Relaxed structures: R-3m Y2C(0001) on Fd-3m Ag2MoO4(111)

6 cells of Y2C(0001) on 2 of Ag2MoO4(111), with [10-10] along [1-10]; the film is strained by +4.5% and +4.5% in the plane and −3.5% along its normal. The learned potential PET-MAD placed the film on the substrate, for up to three pairs of terminations. DFT then relaxed up to 6 Å on each side of the interface, with the rest of the substrate held and the rest of the film rigid, and the same atoms of each slab alone.

The interface (32 Ag, 12 C, 16 Mo, 64 O and 24 Y atoms), relaxed in r2SCAN+rVV10:
148
Lattice="-3.2668 5.6582 0 -9.8003 -5.6582 0 0 0 44.8" pbc="T T F"
O -3.351 3.174 6.922
Ag -4.538 4.915 7.21
Ag -4.498 -1.57 7.481
Ag -11.581 -1.028 7.47
O -4.781 0.673 7.681
O -6.605 -2.032 8.142
O -1.973 0.998 8.091
Mo -3.543 1.826 8.143
O -11.131 0.971 8.184
O -5.898 3.318 8.414
O -9.813 -1.977 8.525
O -8.277 1.301 8.504
Mo -6.565 -3.661 8.857
Ag -6.608 -0.045 9.387
Ag -9.797 -5.317 9.518
O -3.741 2.32 9.82
Mo -6.125 3.525 10.18
Mo -9.912 -1.842 10.255
O -4.375 -1.288 10.47
O -6.735 -3.547 10.639
O -11.399 -0.954 10.721
O -8.481 -0.963 10.838
O -9.981 -3.497 10.946
O -4.887 4.623 10.865
O -6.284 1.928 10.972
Ag -6.465 -1.677 12.042
Ag -4.662 0.806 12.046
Ag -8.255 1.032 12.107
Ag -3.2 3.484 12.094
Ag -8.161 -4.687 12.201
Ag -1.735 0.951 12.169
O -11.254 -2.726 13.547
O -8.346 -2.726 13.547
O -4.721 -2.726 13.547
O -9.8 -0.207 13.547
O -3.267 -0.207 13.547
O -5.079 2.933 13.547
O -6.533 0 13.694
O 0 0 13.694
Mo -9.8 -1.886 14.141
Mo -3.267 -1.886 14.141
Ag -6.534 -3.772 14.808
Ag -3.267 1.886 14.808
Mo -6.533 0 15.475
Mo 0 0 15.475
O -9.8 -1.886 15.922
O -3.267 -1.886 15.922
O -8.346 -4.819 16.068
O -6.534 -1.679 16.068
O -7.988 0.839 16.068
O -5.079 0.84 16.068
O -1.454 0.839 16.068
O -3.267 3.979 16.068
Ag -8.167 -2.829 17.475
Ag -4.9 -2.829 17.475
Ag -9.8 0 17.475
Ag -3.267 0 17.475
Ag -4.9 2.829 17.475
Ag -1.633 2.829 17.475
O -9.8 -3.979 18.882
O -11.613 -0.839 18.882
O -7.988 -0.839 18.882
O -5.079 -0.84 18.882
O -1.454 -0.84 18.882
O -6.534 1.679 18.882
O -6.534 -3.772 19.029
O -3.267 1.886 19.029
Mo -6.533 0 19.476
Mo 0 0 19.476
Ag -9.8 -1.886 20.142
Ag -3.267 -1.886 20.142
Mo -6.534 -3.772 20.809
Mo -3.267 1.886 20.809
O -6.533 0 21.257
O 0 0 21.257
O -7.988 -2.933 21.403
O -5.079 -2.933 21.403
O -9.8 0.207 21.403
O -3.267 0.207 21.403
O -4.721 2.726 21.403
O -1.813 2.726 21.403
Ag -8.238 -1.185 22.705
Ag -6.536 2.118 22.716
Ag -11.494 -0.981 22.82
Ag -4.944 -1.045 22.835
Ag -1.755 -0.815 22.792
O -10.818 1.168 23.81
O -2.06 1.337 23.947
Ag -9.85 -3.157 24.029
O -8.014 0.688 23.954
O -4.993 0.945 23.998
O -3.951 3.518 24.235
Mo -9.384 1.49 24.741
Mo -3.619 1.845 24.654
O -5.816 -2.379 24.814
O -11.434 -1.378 25.318
O -3.578 -0.904 25.319
Ag -8.066 -1.635 25.465
Ag -1.318 0.208 26.178
O -9.597 0.617 26.317
Ag -6.795 1.479 26.409
Mo -4.673 -1.547 26.482
O -3.483 1.707 26.453
Ag -9.066 -3.838 26.593
O -6.375 -0.685 26.692
Mo -10.562 -1.198 26.768
Ag -5.045 3.417 26.935
O -11.444 0.19 27.919
O -11.612 -2.452 28.11
O -4.217 -0.558 28.12
O -5.548 -2.791 28.19
O -8.919 -1.035 28.273
Y -3.102 1.29 28.685
Y -6.724 -1.015 28.916
Y -9.649 1.019 28.991
Y -3.135 4.747 29.101
Y -9.79 -2.79 29.33
Y -6.824 3.11 29.251
C -4.318 2.814 30.393
C -7.596 0.941 30.544
C -1.048 0.9 30.514
C -7.646 -2.898 30.66
C -10.893 -1.051 30.911
C -4.315 -1.094 31.07
Y -5.41 0.938 31.598
Y -2.081 -0.948 31.727
Y -8.678 -4.761 31.793
Y -5.509 -2.936 31.846
Y -8.651 -0.93 31.774
Y -2.239 2.719 31.752
Y -7.613 -2.886 35.178
Y -10.879 -1 35.178
Y -4.346 -1 35.178
Y -7.613 0.887 35.178
Y -1.079 0.886 35.178
Y -4.346 2.773 35.178
C -8.705 -4.775 36.546
C -5.438 -2.889 36.546
C -8.705 -1.003 36.546
C -2.171 -1.003 36.546
C -5.438 0.883 36.546
C -2.171 2.769 36.546
Y -9.792 -2.887 37.756
Y -6.525 -1.001 37.756
Y -9.792 0.885 37.756
Y -3.258 0.885 37.756
Y -6.525 2.771 37.756
Y -3.258 4.657 37.756

The strained slab of R-3m Y2C(0001) alone (12 C and 24 Y atoms), relaxed in r2SCAN+rVV10:
36
Lattice="-3.2668 5.6582 0 -9.8003 -5.6582 0 0 0 21.6" pbc="T T F"
Y -9.839 -3.044 6.617
Y -6.572 -1.157 6.618
Y -9.839 0.729 6.618
Y -3.305 0.728 6.618
Y -6.572 2.615 6.618
Y -3.305 4.501 6.617
C -7.66 -3.045 7.745
C -10.927 -1.159 7.745
C -4.393 -1.159 7.745
C -7.66 0.727 7.745
C -1.127 0.727 7.745
C -4.393 2.613 7.745
Y -8.75 -4.929 9.203
Y -5.483 -3.043 9.203
Y -8.75 -1.157 9.203
Y -2.216 -1.157 9.203
Y -5.483 0.73 9.203
Y -2.216 2.615 9.203
Y -7.658 -3.043 12.473
Y -10.925 -1.157 12.473
Y -4.391 -1.157 12.473
Y -7.658 0.729 12.473
Y -1.124 0.729 12.473
Y -4.391 2.615 12.473
C -8.75 -4.933 13.841
C -5.483 -3.047 13.841
C -8.75 -1.161 13.841
C -2.216 -1.161 13.841
C -5.483 0.726 13.841
C -2.216 2.612 13.841
Y -9.837 -3.044 15.051
Y -6.57 -1.158 15.051
Y -9.837 0.728 15.051
Y -3.304 0.728 15.051
Y -6.57 2.614 15.051
Y -3.304 4.5 15.051

The interface (32 Ag, 12 C, 16 Mo, 64 O and 24 Y atoms), relaxed in r2SCAN+rVV10:
148
Lattice="-3.2668 5.6582 0 -9.8003 -5.6582 0 0 0 46.08" pbc="T T F"
O -3.111 1.985 7.046
O -6.539 -3.77 7.09
Ag -3.263 -1.869 8.35
Mo -3.205 1.934 8.74
Mo -6.521 -3.765 8.786
O -3.245 0.202 9.289
O -4.712 2.791 9.29
O -7.968 -2.91 9.401
O -9.794 0.214 9.401
O -1.785 2.739 9.447
O -8.269 2.757 9.36
Ag -9.759 -3.877 10.512
Ag -11.508 -0.86 10.524
Ag -8.089 -0.893 10.507
Ag -1.475 -0.844 10.645
Ag -5.037 -0.873 10.655
Ag -6.536 1.733 10.651
O -8.011 -4.618 12.034
O -6.549 -2.101 12.026
O -8.364 1.031 12.023
O -4.694 1.068 11.98
O -1.789 1.062 12.024
O -3.237 3.577 12.028
O -3.258 -1.878 12.15
O -9.802 -1.885 12.165
Mo -9.818 1.875 12.603
Mo -3.243 1.898 12.601
Ag -13.056 0.005 13.331
Ag -6.548 -0.009 13.305
Mo -9.8 -1.886 13.926
Mo -3.267 -1.886 13.926
O -6.534 -3.772 14.373
O -3.267 1.886 14.373
O -9.8 -3.565 14.519
O -11.254 -1.047 14.519
O -8.346 -1.047 14.519
O -4.721 -1.047 14.519
O -1.813 -1.047 14.519
O -6.534 2.093 14.519
Ag -8.167 -4.715 15.926
Ag -6.533 -1.886 15.926
Ag -8.167 0.943 15.926
Ag -4.9 0.943 15.926
Ag -1.633 0.943 15.926
Ag -3.267 3.772 15.926
O -11.254 -2.726 17.333
O -8.346 -2.726 17.333
O -4.721 -2.726 17.333
O -9.8 -0.207 17.333
O -3.267 -0.207 17.333
O -5.079 2.933 17.333
O -6.533 0 17.479
O 0 0 17.479
Mo -9.8 -1.886 17.927
Mo -3.267 -1.886 17.927
Ag -6.534 -3.772 18.593
Ag -3.267 1.886 18.593
Mo -6.533 0 19.26
Mo 0 0 19.26
O -9.8 -1.886 19.707
O -3.267 -1.886 19.707
O -8.346 -4.819 19.854
O -6.534 -1.679 19.854
O -7.988 0.839 19.854
O -5.079 0.84 19.854
O -1.454 0.839 19.854
O -3.267 3.979 19.854
Ag -8.167 -2.829 21.261
Ag -4.9 -2.829 21.261
Ag -9.8 0 21.261
Ag -3.267 0 21.261
Ag -4.9 2.829 21.261
Ag -1.633 2.829 21.261
O -9.8 -3.979 22.668
O -11.613 -0.839 22.668
O -7.988 -0.839 22.668
O -5.079 -0.84 22.668
O -1.454 -0.84 22.668
O -6.534 1.679 22.668
O -6.534 -3.772 22.814
O -3.267 1.886 22.814
Mo -6.533 0 23.261
Mo 0 0 23.261
Ag -9.82 -2.08 23.946
Ag -3.26 -1.816 24.007
Mo -9.541 1.668 24.552
Mo -3.428 1.821 24.596
O -9.394 -0.048 24.866
O -6.55 -0.144 24.998
O -0.027 -0.003 25.028
O -5.054 2.261 25.016
O -8.066 2.424 25.053
O -3.07 0.213 25.243
O -2.429 3.043 25.51
O -7.565 -3.48 25.785
Ag -10.005 -3.841 26.277
Ag -4.801 4.651 26.658
Ag -9.476 -1.091 26.802
O -5.92 -1.887 27.131
Ag -6.39 0.291 27.264
Ag -7.044 2.885 27.258
Mo -2.061 3.486 27.525
Mo -6.976 -3.171 27.695
Ag -4.583 2.193 27.791
O -12.338 -0.491 27.991
O -2.136 1.678 27.959
O -8.721 -2.998 28.126
O -9.516 0.895 28.234
Ag -3.648 -0.307 28.261
O -10.908 -2.158 29.34
O -6.725 -2.402 29.523
Y -8.908 -2.364 30.331
Y -12.187 -0.592 30.282
Y -2.33 1.606 30.273
Y -5.763 -0.575 30.404
Y -8.999 1.452 30.417
Y -5.738 3.327 30.358
O -3.642 3.296 30.352
C -7.861 -4.306 31.724
C -7.924 -0.457 31.722
C -4.636 -2.37 31.804
C -1.461 -0.294 31.795
C -4.814 1.27 31.881
C -11.033 -2.377 32.098
Y -3.561 3.283 32.799
Y -10.044 -4.3 32.989
Y -6.822 -2.373 33.02
Y -10.058 -0.475 33.024
Y -3.548 -0.419 32.951
Y -6.842 1.397 33.004
Y -7.917 -4.252 36.385
Y -11.184 -2.366 36.385
Y -4.65 -2.366 36.385
Y -7.917 -0.48 36.385
Y -1.383 -0.48 36.385
Y -4.65 1.406 36.385
C -10.099 -4.253 37.752
C -6.833 -2.367 37.752
C -10.099 -0.481 37.752
C -3.566 -0.481 37.752
C -6.833 1.405 37.752
C -3.566 3.291 37.752
Y -9.008 -2.366 38.963
Y -12.274 -0.48 38.963
Y -5.741 -0.48 38.963
Y -9.008 1.406 38.963
Y -2.474 1.406 38.963
Y -5.741 3.292 38.963
